Relaxed structures from a DFT study of interstitial O in a stack of amorphous SiO2 between Mo(110) electrodes with 1.8 more O per nm²

They can include metastable forms and reference structures, such as a clean host or a free molecule. Learned potentials proposed many of the starting structures, and made any amorphous part.

A periodic cell (Mo80O89Si42, net moment 0.7 μB), relaxed in r2SCAN:
211
Lattice="10.3305 0 0 -0.961 10.8722 0 0.6395 -0.0669 28.3016" pbc="T T T"
Mo 0.254 2.473 0.011
Mo 8.012 3.132 0.048
Mo 5.142 6.465 0.047
Mo -0.436 10.707 0.045
Mo 8.18 0.491 0.127
Mo 2.988 1.746 0.094
Mo 5.35 3.81 0.051
Mo 2.795 4.317 0.069
Mo 7.77 5.913 0.094
Mo 2.478 7.222 0.076
Mo -0.055 7.815 0.094
Mo 7.387 8.584 0.063
Mo 2.127 9.898 0.165
Mo 4.41 0.019 2.18
Mo 9.396 1.407 2.218
Mo 6.752 2.125 2.237
Mo 4.165 2.749 2.245
Mo 1.474 3.447 2.222
Mo 9.168 4.129 2.23
Mo 6.537 4.811 2.231
Mo 3.902 5.489 2.202
Mo 8.931 6.828 2.203
Mo 6.26 7.542 2.196
Mo 3.656 8.196 2.247
Mo 1.005 8.894 2.247
Mo 8.708 9.548 2.191
Mo 6.04 10.283 2.199
Mo 1.7 0.748 2.273
Mo 1.242 6.153 2.261
Mo 8.215 0.401 4.449
Mo 7.989 3.104 4.447
Mo 7.732 5.831 4.447
Mo 7.487 8.552 4.439
Mo 5.582 1.071 4.463
Mo 2.93 1.731 4.459
Mo 0.273 2.445 4.488
Mo 5.335 3.787 4.477
Mo 2.697 4.454 4.46
Mo 0.045 5.159 4.478
Mo 5.081 6.506 4.453
Mo 2.458 7.181 4.459
Mo -0.19 7.868 4.463
Mo 4.853 9.224 4.452
Mo 2.212 9.907 4.476
Mo -0.445 10.601 4.471
Mo 6.302 7.539 6.645
Mo 4.389 0.031 6.652
Mo 1.707 0.742 6.726
Mo 9.399 1.416 6.737
Mo 6.761 2.082 6.743
Mo 4.12 2.755 6.725
Mo 1.476 3.44 6.69
Mo 9.156 4.138 6.712
Mo 6.528 4.783 6.66
Mo 3.864 5.503 6.689
Mo 1.242 6.151 6.729
Mo 8.914 6.867 6.688
Mo 3.652 8.187 6.705
Mo 1.037 8.884 6.664
Mo 8.708 9.575 6.711
Mo 6.05 10.232 6.693
Mo 3.001 1.647 8.797
Mo -0.008 5.098 8.82
Mo 7.718 5.898 8.819
Mo 5.165 6.473 8.77
Mo 4.867 9.335 8.794
Mo 2.237 9.937 8.835
Mo 8.28 0.42 8.873
Mo 5.661 1.075 8.909
Mo 0.19 2.538 8.939
Mo 7.888 3.144 8.924
Mo 5.237 3.924 8.899
Mo 2.513 7.268 8.947
Mo -0.216 7.889 8.874
Mo -0.389 10.413 8.877
Mo 2.61 4.364 8.973
Mo 7.392 8.591 9.006
O 1.862 2.716 10.028
O 9.36 6.272 10.307
O 9.838 0.657 10.354
O 6.256 2.876 10.489
O 4.17 6.915 10.56
Si 4.265 5.297 10.917
O 7.13 8.358 10.884
Si 1.229 8.628 10.878
O 2.672 4.973 11.273
O 1.828 9.824 11.781
Si 9.798 6.446 11.915
Si 9.838 0.458 12.009
Si 6.446 3.647 11.959
O 8.064 4.058 12.045
O 0.645 7.557 11.956
O 5.283 4.776 12.105
O 0.224 5.061 12.352
Si 7.672 8.495 12.415
O 8.656 9.792 12.394
O 0.933 0.886 12.524
O 8.747 1.472 12.606
Si 1.791 4.65 12.627
O 8.531 7.111 12.691
O 4.126 9.961 12.909
O 2.047 3.111 12.987
O 6.628 2.711 13.292
Si 8.284 2.882 13.252
Si 2.531 10.036 13.271
O 6.487 8.818 13.428
Si 1.823 1.64 13.631
O 3.129 0.711 13.738
O 2.411 5.547 13.774
Si 5.137 9.439 14.088
O 2.112 8.935 14.332
O 9.209 3.317 14.486
O 4.409 8.311 14.935
O 1.022 1.876 15.026
O 5.391 10.795 14.956
Si 2.282 5.402 15.397
O 5.171 2.406 15.473
Si 0.082 3.083 15.617
O 0.982 4.431 15.726
Si 2.971 8.335 15.8
Si 6.112 1.154 15.949
O 3.653 4.654 15.858
O 2.065 6.906 15.874
O 6.807 7.235 16.16
O 7.599 1.705 16.284
Si 4.905 3.759 16.369
O 6.315 4.576 16.402
O 2.481 9.74 16.581
O 9.784 2.641 17.058
Si 6.656 6.002 17.166
O 3.844 7.873 17.196
O 5.508 0.715 17.392
Si 8.591 1.613 17.549
O 0.235 10.103 17.733
O 9.135 0.111 17.756
O 4.48 3.17 17.829
Si 1.82 10.247 17.929
O 8.091 6.025 18.006
O 5.413 6.007 18.229
O 3.106 0.933 18.306
Si 4.552 1.643 18.336
Si 4.165 7.011 18.451
Si 9.221 10.093 18.587
O 8.695 8.575 18.726
O 7.814 1.897 18.976
O 2.833 6.184 18.965
Si 8.884 6.994 19.035
O 0.144 6.638 19.133
O 2.238 9.405 19.26
O 4.726 7.962 19.638
O 5.265 1.649 19.796
Si 1.546 6.357 19.917
Si 6.795 1.17 20.034
O 5.849 10.416 19.991
O 9.513 10.787 20.051
O 8.21 6.793 20.503
Si 5.151 9.104 20.645
O 1.327 4.998 20.792
Si 2.276 9.091 20.837
O 1.896 7.524 21
O 3.755 9.47 21.434
O 7.191 1.596 21.552
O 6.299 8.457 21.608
O 1.125 9.889 21.645
Si -0.304 10.623 21.574
Si 7.274 7.161 21.732
O 6.396 5.873 22.139
Si 1.203 4.439 22.274
O 8.808 9.843 22.318
O 0.907 1.12 22.413
O 10.196 3.518 22.447
O 2.449 3.431 22.672
Si 7.41 1.55 23.125
O 8.185 7.456 23.055
O 4.854 4.238 23.245
Si 10.325 2.123 23.278
O 1.204 5.646 23.374
O 8.955 1.298 23.512
Si 5.739 5.54 23.553
Si 8.373 8.958 23.578
O 7.153 3.004 23.758
O 6.476 0.491 23.926
Si 3.534 3.571 23.851
O 4.815 6.727 24.118
O 7.065 9.366 24.463
O 9.656 9.006 24.587
O 3.978 2.279 24.738
O 0.506 2.576 24.774
O 6.823 5.282 24.767
O 4.345 9.145 24.785
Si 1.77 5.682 24.898
Si 5.673 10.088 24.905
O 2.953 4.585 24.973
Si 7.219 3.77 25.151
O 2.443 7.169 25.157
Si 4.03 7.609 25.194
O 0.484 5.106 25.804
O 8.635 3.6 25.951
O 6.054 3.161 26.147
Si 10.345 3.474 26.063
Si 9.756 8.974 26.156
Si 4.516 2.391 26.292
O 5.738 10.474 26.503
O 4.621 7.452 26.755
O 0.897 9.27 26.8
O 9.269 7.566 26.876
O 8.826 10.082 26.96
O 2.496 5.587 27.255
Mo 6.172 0.89 28.223
Mo 5.507 9.12 28.154
Mo 0.777 5.09 28.267

A periodic cell (Mo80O89Si42, net moment 1 μB), relaxed in r2SCAN:
211
Lattice="10.3305 0 0 -0.961 10.8722 0 0.6395 -0.0669 28.3016" pbc="T T T"
Mo 0.301 2.538 0.031
Mo 0.174 5.227 0.004
Mo 3.011 1.805 0.14
Mo 8.057 3.196 0.079
Mo 5.374 3.874 0.082
Mo 2.826 4.381 0.074
Mo 7.811 5.976 0.124
Mo 5.168 6.524 0.055
Mo 2.513 7.285 0.083
Mo -0.026 7.891 0.085
Mo 7.417 8.651 0.075
Mo -0.399 10.763 0.064
Mo 8.22 0.561 0.153
Mo 2.165 9.958 0.19
Mo 4.452 0.085 2.199
Mo 9.439 1.48 2.245
Mo 6.577 4.886 2.25
Mo 3.942 5.564 2.22
Mo 8.967 6.9 2.227
Mo 6.298 7.614 2.212
Mo 8.75 9.619 2.206
Mo 6.08 10.35 2.22
Mo 1.739 0.818 2.299
Mo 6.796 2.197 2.262
Mo 4.21 2.826 2.263
Mo 1.52 3.519 2.253
Mo 9.204 4.199 2.258
Mo 1.277 6.222 2.272
Mo 3.694 8.262 2.259
Mo 1.044 8.959 2.258
Mo 8.255 0.477 4.468
Mo 5.623 1.155 4.477
Mo 2.976 1.808 4.479
Mo 0.311 2.52 4.512
Mo 8.027 3.187 4.473
Mo 5.379 3.87 4.502
Mo 2.74 4.53 4.477
Mo 0.086 5.234 4.495
Mo 7.77 5.914 4.484
Mo 5.127 6.578 4.483
Mo 2.504 7.255 4.478
Mo -0.146 7.943 4.48
Mo 7.525 8.626 4.463
Mo 4.903 9.292 4.475
Mo 2.259 9.98 4.489
Mo -0.401 10.673 4.488
Mo 4.434 0.103 6.652
Mo 1.758 0.814 6.741
Mo 4.18 2.833 6.739
Mo 1.527 3.521 6.697
Mo 9.186 4.23 6.738
Mo 6.575 4.885 6.718
Mo 3.924 5.591 6.722
Mo 1.294 6.23 6.739
Mo 8.957 6.934 6.72
Mo 6.361 7.63 6.718
Mo 3.706 8.264 6.727
Mo 1.085 8.957 6.677
Mo 8.75 9.675 6.724
Mo 6.073 10.343 6.69
Mo 9.443 1.506 6.76
Mo 6.809 2.172 6.772
Mo 3.077 1.709 8.8
Mo 0.055 5.17 8.806
Mo 4.889 9.464 8.815
Mo 8.335 0.458 8.925
Mo 0.228 2.616 8.946
Mo 5.29 4.007 8.919
Mo 5.169 6.561 8.887
Mo -0.125 7.972 8.891
Mo 7.448 8.765 8.864
Mo 2.3 10.019 8.854
Mo -0.336 10.491 8.899
Mo 5.715 1.191 8.954
Mo 7.94 3.3 8.967
Mo 2.639 4.421 8.965
Mo 7.784 6.012 8.996
Mo 2.552 7.327 8.969
O 1.913 2.736 10.004
O 9.51 6.349 10.306
O 9.907 0.68 10.423
O 6.233 2.834 10.496
O 7.11 7.607 10.535
O 4.08 6.876 10.649
Si 1.252 8.648 10.88
Si 4.236 5.259 10.967
O 2.672 4.844 11.352
O 1.906 9.88 11.708
Si 9.863 6.505 11.929
Si 9.652 0.238 12.015
Si 6.426 3.588 11.972
O 8.057 3.947 12.039
O 8.144 9.598 11.972
O 5.282 4.731 12.134
O 0.671 7.652 12.055
Si 7.402 8.13 12.107
O 0.219 5.115 12.404
O 8.674 1.37 12.604
Si 1.696 4.46 12.604
O 8.51 7.023 12.641
O 1.56 2.865 12.766
O 0.677 0.363 12.864
O 4.181 9.902 12.872
O 6.071 8.21 12.958
Si 2.619 10.151 13.169
O 6.586 2.671 13.329
Si 8.247 2.78 13.252
O 3.084 0.791 13.603
Si 1.614 1.465 13.602
O 2.437 5.125 13.85
Si 5.244 9.342 14.064
O 2.055 9.112 14.296
O 9.177 3.232 14.49
O 6.782 9.78 14.473
O 4.392 8.207 14.947
O 1.026 1.849 15.077
O 4.745 10.715 15.058
Si 2.276 5.245 15.452
Si 2.872 8.313 15.471
O 5.15 2.395 15.647
Si 10.357 3.022 15.641
O 0.914 4.391 15.846
O 2.222 6.83 15.787
Si 5.988 1.036 16.032
O 3.609 4.578 16.073
O 7.562 1.397 16.254
Si 4.768 3.615 16.629
O 2.695 9.181 16.85
O 6.179 4.381 16.989
O 9.665 2.577 17.051
O 5.22 6.772 17.351
O 5.499 0.666 17.543
Si 8.535 1.48 17.54
O 0.277 9.825 17.657
O 9.237 0.06 17.838
Si 6.361 5.695 17.911
O 4.174 2.976 18.001
Si 1.846 9.919 17.997
O 7.923 6.126 18.099
O 3.088 0.614 18.334
Si 4.448 1.461 18.474
Si 9.325 10.011 18.616
Si 4.433 6.7 18.799
O 7.724 1.802 18.945
O 2.872 6.233 18.894
O 8.712 8.533 18.858
O 0.164 6.55 19.111
Si 8.902 6.955 19.131
O 5.544 5.598 19.366
O 2.119 9.186 19.401
O 4.66 8.136 19.462
O 5.182 1.522 19.921
Si 1.576 6.264 19.904
O 9.745 10.705 20.042
Si 6.756 1.144 20.095
O 5.874 10.393 20.16
O 8.344 6.674 20.621
O 1.424 4.859 20.706
Si 5.157 9.046 20.682
Si 2.264 8.916 20.974
O 1.932 7.332 21.079
O 6.284 8.246 21.521
O 3.762 9.306 21.508
O 7.196 1.693 21.555
Si -0.243 10.532 21.619
Si 7.34 7.047 21.807
O 1.133 9.705 21.806
Si 1.281 4.346 22.223
O 6.534 5.742 22.258
O 8.781 9.8 22.253
O 10.277 3.422 22.37
O 0.971 1.022 22.461
O 2.527 3.361 22.657
Si 7.434 1.579 23.129
O 8.197 7.466 23.122
Si 10.367 2.065 23.27
O 4.899 4.197 23.301
O 1.255 5.578 23.29
O 8.98 1.253 23.455
Si 5.786 5.487 23.645
Si 8.366 8.993 23.585
O 7.252 3.024 23.806
O 6.468 0.519 23.888
Si 3.568 3.53 23.878
O 4.867 6.717 24.118
O 7.039 9.405 24.422
O 9.645 9.118 24.583
O 4.344 9.145 24.731
O 4.002 2.254 24.784
O 0.512 2.56 24.755
Si 1.783 5.665 24.836
O 6.818 5.245 24.9
Si 5.646 10.119 24.886
O 2.958 4.563 24.961
O 2.464 7.151 25.074
Si 7.27 3.735 25.233
Si 4.046 7.61 25.174
O 0.501 5.104 25.732
O 8.691 3.583 26.01
Si 10.411 3.475 26.071
O 6.119 3.058 26.193
Si 9.771 9.062 26.158
Si 4.526 2.406 26.344
O 5.702 10.512 26.471
O 4.621 7.489 26.736
O 0.92 9.344 26.782
O 9.293 7.647 26.864
O 8.846 10.166 26.966
O 2.505 5.648 27.259
Mo 6.233 0.95 28.235
Mo 5.545 9.189 28.158

A periodic cell (Mo80O89Si42), relaxed in r2SCAN:
211
Lattice="10.3305 0 0 -0.961 10.8722 0 0.6395 -0.0669 28.3016" pbc="T T T"
Mo 0.248 2.455 0.015
Mo 8.003 3.107 0.049
Mo 5.329 3.787 0.048
Mo 2.782 4.311 0.04
Mo 5.129 6.452 0.021
Mo 2.465 7.212 0.049
Mo 7.393 8.564 0.028
Mo -0.445 10.7 0.046
Mo 8.169 0.475 0.121
Mo 2.963 1.733 0.095
Mo 7.741 5.877 0.107
Mo -0.112 7.768 0.065
Mo 2.109 9.866 0.134
Mo 4.397 0.006 2.164
Mo 9.382 1.393 2.214
Mo 6.742 2.11 2.225
Mo 4.152 2.741 2.234
Mo 1.462 3.44 2.212
Mo 9.156 4.117 2.227
Mo 6.524 4.801 2.213
Mo 3.884 5.477 2.178
Mo 1.229 6.146 2.235
Mo 8.924 6.821 2.193
Mo 6.247 7.53 2.175
Mo 3.645 8.182 2.216
Mo 0.996 8.885 2.22
Mo 8.696 9.535 2.172
Mo 6.03 10.261 2.182
Mo 1.69 0.736 2.264
Mo 8.2 0.387 4.431
Mo 5.565 1.056 4.441
Mo 2.912 1.723 4.445
Mo 7.972 3.095 4.441
Mo 2.677 4.447 4.441
Mo 7.717 5.818 4.436
Mo 5.064 6.494 4.431
Mo 2.442 7.169 4.435
Mo -0.21 7.857 4.439
Mo 7.474 8.54 4.417
Mo 4.838 9.209 4.425
Mo 2.195 9.892 4.447
Mo 0.257 2.441 4.473
Mo 5.315 3.778 4.46
Mo 0.031 5.149 4.468
Mo -0.459 10.591 4.451
Mo 4.377 0.034 6.622
Mo 6.284 7.529 6.617
Mo 1.014 8.88 6.636
Mo 1.686 0.742 6.698
Mo 9.388 1.411 6.725
Mo 6.743 2.078 6.703
Mo 4.093 2.759 6.702
Mo 1.46 3.437 6.684
Mo 9.14 4.133 6.704
Mo 6.507 4.773 6.651
Mo 3.845 5.489 6.674
Mo 1.225 6.147 6.711
Mo 8.899 6.863 6.667
Mo 3.638 8.174 6.675
Mo 8.688 9.571 6.693
Mo 6.046 10.216 6.659
Mo 5.146 6.469 8.748
Mo 5.597 1.009 8.776
Mo 2.971 1.641 8.78
Mo -0.028 5.1 8.817
Mo 7.702 5.921 8.783
Mo -0.243 7.893 8.846
Mo 4.844 9.279 8.767
Mo 2.194 9.912 8.763
Mo 8.246 0.459 8.852
Mo 0.177 2.551 8.934
Mo 7.845 3.097 8.906
Mo 5.231 3.925 8.941
Mo 2.491 7.276 8.938
Mo 7.364 8.582 8.948
Mo -0.407 10.409 8.891
Mo 2.598 4.358 8.957
O 1.854 2.72 10.036
O 9.341 6.299 10.312
O 9.822 0.699 10.374
O 4.118 6.954 10.53
O 6.424 3.178 10.584
Si 1.184 8.737 10.813
Si 4.255 5.342 10.914
O 7.064 8.46 10.873
O 2.671 5.015 11.33
O 1.739 9.894 11.834
Si 9.78 6.543 11.894
O 0.651 7.635 11.916
Si 9.778 0.601 12.017
Si 6.5 3.914 12.042
O 5.263 4.961 12.18
O 8.081 4.42 12.267
O 0.215 5.183 12.422
Si 7.597 8.59 12.379
O 8.388 10.007 12.505
O 0.894 0.856 12.621
O 8.863 1.808 12.567
Si 1.764 4.729 12.644
O 8.55 7.279 12.685
O 1.94 3.18 13.041
O 4.034 9.948 12.985
O 6.686 2.904 13.341
Si 8.332 3.133 13.315
Si 2.443 10.148 13.256
O 6.388 8.704 13.454
Si 1.76 1.702 13.663
O 3.102 0.801 13.794
O 2.39 5.589 13.844
Si 5.1 9.426 14.093
O 1.956 9.088 14.403
O 9.212 3.459 14.631
O 5.443 10.766 14.945
O 4.339 8.345 15.022
O 1.006 1.927 15.094
Si 2.349 5.355 15.44
O 5.326 2.395 15.515
Si 2.819 8.355 15.586
Si 0.096 3.141 15.705
O 3.705 4.551 15.832
O 1.036 4.468 15.872
Si 6.227 1.109 15.967
O 2.257 6.878 15.999
O 7.724 1.587 16.328
Si 4.895 3.656 16.445
O 6.265 4.502 16.781
O 2.744 9.301 16.899
O 4.61 6.903 17.144
O 6.074 7.166 17.051
O 9.823 2.673 17.156
O 5.561 0.644 17.372
Si 8.691 1.573 17.615
Si 6.624 5.75 17.748
O 0.332 9.882 17.685
O 9.31 0.101 17.841
O 4.328 3.008 17.824
O 8.191 5.999 18.087
Si 1.888 9.998 18.057
O 3.181 0.689 18.333
Si 4.568 1.499 18.341
Si 9.364 10.014 18.628
Si 4.411 6.683 18.782
O 8.755 8.52 18.796
O 7.853 1.845 19.002
O 2.92 6.122 19.029
O 5.656 5.66 19.08
Si 9.006 6.96 19.145
O 0.268 6.626 19.186
O 2.161 9.233 19.44
O 4.721 8.082 19.48
O 5.297 1.576 19.782
Si 1.624 6.261 20.019
Si 6.832 1.144 20.077
O 5.909 10.389 20.062
O 9.774 10.676 20.064
O 8.361 6.696 20.597
Si 5.214 9.056 20.657
O 1.375 4.872 20.797
Si 2.323 8.947 21.013
O 2.032 7.357 21.144
O 6.346 8.293 21.512
O 3.833 9.354 21.491
O 7.194 1.626 21.567
Si -0.222 10.508 21.648
Si 7.359 7.053 21.794
O 1.176 9.715 21.838
O 6.491 5.764 22.178
O 8.801 9.753 22.245
Si 1.243 4.321 22.303
O 10.239 3.39 22.411
O 0.961 1.003 22.477
O 2.496 3.328 22.675
Si 7.423 1.528 23.146
O 8.211 7.428 23.119
O 4.879 4.177 23.236
Si 10.347 2.026 23.3
O 1.228 5.539 23.372
O 8.967 1.201 23.475
Si 5.764 5.472 23.58
Si 8.379 8.958 23.588
O 7.222 2.985 23.775
O 6.456 0.467 23.891
Si 3.572 3.498 23.867
O 4.837 6.69 24.062
O 7.043 9.363 24.408
O 9.671 9.107 24.559
O 4.014 2.211 24.745
O 4.342 9.099 24.718
O 0.503 2.505 24.777
O 6.824 5.237 24.807
Si 1.79 5.614 24.919
Si 5.646 10.067 24.89
O 2.984 4.525 24.965
O 2.455 7.118 25.085
Si 7.241 3.727 25.19
Si 4.039 7.564 25.156
O 0.48 5.037 25.772
O 8.655 3.543 25.967
O 6.069 3.094 26.139
Si 10.366 3.409 26.089
Si 9.787 9.026 26.139
Si 4.519 2.358 26.32
O 5.705 10.454 26.468
O 4.622 7.41 26.703
O 9.296 7.599 26.792
O 0.928 9.307 26.783
O 8.83 10.108 26.934
O 2.466 5.573 27.207
Mo 5.501 9.099 28.142
Mo 6.157 0.868 28.234
Mo 0.758 5.084 28.262

A periodic cell (Mo80O89Si42), relaxed in r2SCAN:
211
Lattice="10.3305 0 0 -0.961 10.8722 0 0.6395 -0.0669 28.3016" pbc="T T T"
Mo 0.249 2.493 0.023
Mo 8.008 3.083 0.046
Mo 5.298 3.78 0.043
Mo 2.78 4.284 0.021
Mo 5.08 6.421 0.012
Mo -0.264 7.752 0.013
Mo 8.191 0.428 0.062
Mo 2.964 1.706 0.1
Mo 2.427 7.189 0.054
Mo 7.33 8.519 0.103
Mo 2.083 9.823 0.079
Mo -0.439 10.732 0.056
Mo 7.707 5.801 0.152
Mo 9.372 1.375 2.21
Mo 6.737 2.078 2.204
Mo 4.145 2.726 2.23
Mo 1.453 3.427 2.216
Mo 9.148 4.092 2.24
Mo 6.511 4.783 2.208
Mo 3.867 5.464 2.178
Mo 1.206 6.139 2.23
Mo 8.917 6.806 2.207
Mo 6.221 7.514 2.178
Mo 3.627 8.165 2.207
Mo 0.977 8.877 2.186
Mo 8.679 9.525 2.173
Mo 6.013 10.254 2.185
Mo 3.428 10.857 2.155
Mo 1.69 0.727 2.265
Mo 8.189 0.367 4.424
Mo 5.552 1.034 4.432
Mo 2.898 1.699 4.44
Mo 7.956 3.071 4.44
Mo 2.662 4.427 4.44
Mo 7.701 5.794 4.437
Mo 5.05 6.467 4.43
Mo 2.424 7.153 4.429
Mo -0.222 7.835 4.434
Mo 7.463 8.52 4.413
Mo 4.829 9.184 4.412
Mo 2.182 9.871 4.438
Mo -0.472 10.566 4.438
Mo 0.245 2.42 4.47
Mo 5.304 3.747 4.457
Mo 0.021 5.126 4.471
Mo 4.371 0.013 6.612
Mo 6.274 7.506 6.611
Mo 1.001 8.859 6.629
Mo 6.034 10.194 6.644
Mo 1.68 0.72 6.691
Mo 9.383 1.383 6.722
Mo 6.737 2.053 6.702
Mo 4.086 2.736 6.694
Mo 1.454 3.41 6.678
Mo 9.13 4.107 6.703
Mo 6.498 4.749 6.652
Mo 3.837 5.463 6.669
Mo 1.215 6.123 6.711
Mo 8.89 6.837 6.66
Mo 3.626 8.149 6.67
Mo 8.679 9.55 6.682
Mo 5.138 6.442 8.743
Mo 5.581 0.98 8.76
Mo 2.961 1.609 8.778
Mo -0.03 5.067 8.809
Mo 7.692 5.891 8.78
Mo -0.254 7.868 8.835
Mo 4.834 9.249 8.757
Mo 2.178 9.878 8.754
Mo 8.243 0.427 8.851
Mo 0.167 2.521 8.934
Mo 7.831 3.071 8.909
Mo 5.229 3.891 8.945
Mo 2.487 7.25 8.929
Mo 7.358 8.563 8.914
Mo -0.413 10.381 8.9
Mo 2.59 4.325 8.956
O 1.846 2.685 10.034
O 9.344 6.262 10.301
O 9.836 0.68 10.391
O 4.093 6.919 10.522
O 6.444 3.19 10.608
O 7.105 8.361 10.83
Si 1.169 8.731 10.803
Si 4.254 5.312 10.913
O 2.678 4.949 11.328
Si 9.81 6.498 11.876
O 0.715 7.549 11.865
O 1.625 9.869 11.891
Si 9.744 0.591 12.035
Si 6.514 3.936 12.059
O 5.262 4.963 12.189
O 8.091 4.462 12.276
Si 7.601 8.535 12.341
O 0.224 5.13 12.415
O 8.876 1.858 12.53
O 8.273 10.009 12.49
Si 1.769 4.66 12.64
O 0.827 0.777 12.74
O 8.612 7.279 12.677
O 3.965 9.838 12.917
O 1.917 3.106 13.032
Si 8.372 3.174 13.314
Si 2.4 10.09 13.276
O 6.723 2.948 13.38
O 6.338 8.553 13.359
Si 1.74 1.653 13.714
O 3.086 0.747 13.826
O 2.405 5.511 13.839
Si 5.14 9.441 13.964
O 6.653 0.046 14.422
O 1.982 9.041 14.46
O 9.256 3.472 14.633
O 4.434 8.552 15.129
O 1.025 1.928 15.158
Si 2.43 5.303 15.437
O 5.372 2.323 15.554
Si 2.897 8.363 15.632
Si 6.352 1.03 15.659
Si 0.113 3.154 15.744
O 3.781 4.483 15.806
O 1.092 4.462 15.914
O 2.488 6.825 15.978
O 7.726 1.513 16.329
Si 4.943 3.589 16.469
O 4.625 10.814 16.635
O 6.284 4.444 16.878
O 2.664 9.142 17.023
O 9.764 2.714 17.173
O 5.226 6.804 17.342
Si 8.641 1.602 17.657
O 0.302 9.872 17.75
O 4.322 2.998 17.847
O 9.306 0.16 17.923
O 5.72 0.584 17.921
Si 6.388 5.729 17.867
O 7.936 6.204 18.077
Si 1.861 10.013 18.088
O 3.14 0.735 18.192
Si 4.492 1.541 18.487
Si 9.352 10.067 18.706
Si 4.457 6.712 18.808
O 2.895 6.247 18.904
O 8.705 8.597 18.906
O 7.792 1.89 19.037
O 0.177 6.617 19.077
Si 8.91 7.008 19.137
O 5.569 5.577 19.312
O 4.687 8.131 19.511
O 2.203 9.456 19.544
O 5.206 1.672 19.936
Si 1.576 6.301 19.887
Si 6.77 1.198 20.137
O 9.819 10.746 20.113
O 5.841 10.442 20.23
O 8.368 6.681 20.619
O 1.389 4.901 20.684
Si 5.182 9.056 20.733
O 1.924 7.394 21.031
Si 2.295 8.969 21.065
O 6.342 8.267 21.532
O 7.195 1.727 21.594
O 3.807 9.27 21.605
Si -0.212 10.548 21.7
Si 7.388 7.06 21.831
O 1.152 9.705 21.927
Si 1.263 4.368 22.203
O 8.772 9.823 22.246
O 6.57 5.758 22.266
O 10.271 3.426 22.358
O 0.998 1.04 22.527
O 2.52 3.39 22.607
O 8.265 7.48 23.129
Si 7.438 1.583 23.164
Si 10.366 2.09 23.294
O 4.889 4.199 23.254
O 1.238 5.604 23.259
O 8.987 1.27 23.472
Si 5.773 5.486 23.626
Si 8.419 9.011 23.599
O 7.23 3.031 23.814
Si 3.554 3.542 23.841
O 6.491 0.496 23.904
O 4.835 6.714 24.058
O 7.087 9.395 24.443
O 9.748 9.208 24.514
O 3.969 2.256 24.739
O 4.373 9.124 24.732
O 0.508 2.594 24.767
Si 1.753 5.673 24.816
O 2.935 4.574 24.917
O 6.768 5.244 24.908
Si 5.679 10.092 24.899
O 2.445 7.154 25.055
Si 4.036 7.589 25.149
Si 7.224 3.734 25.244
O 0.45 5.119 25.681
O 8.652 3.575 26.004
Si 10.372 3.502 26.072
Si 9.848 9.263 26.101
O 6.074 3.021 26.166
Si 4.474 2.371 26.314
O 5.721 10.478 26.482
O 4.599 7.412 26.7
O 9.084 10.552 26.744
O 9.238 7.89 26.755
O 1.004 9.362 26.812
O 2.437 5.564 27.224
Mo 5.474 9.082 28.143
Mo 6.161 0.852 28.232
Mo 0.737 5.124 28.283
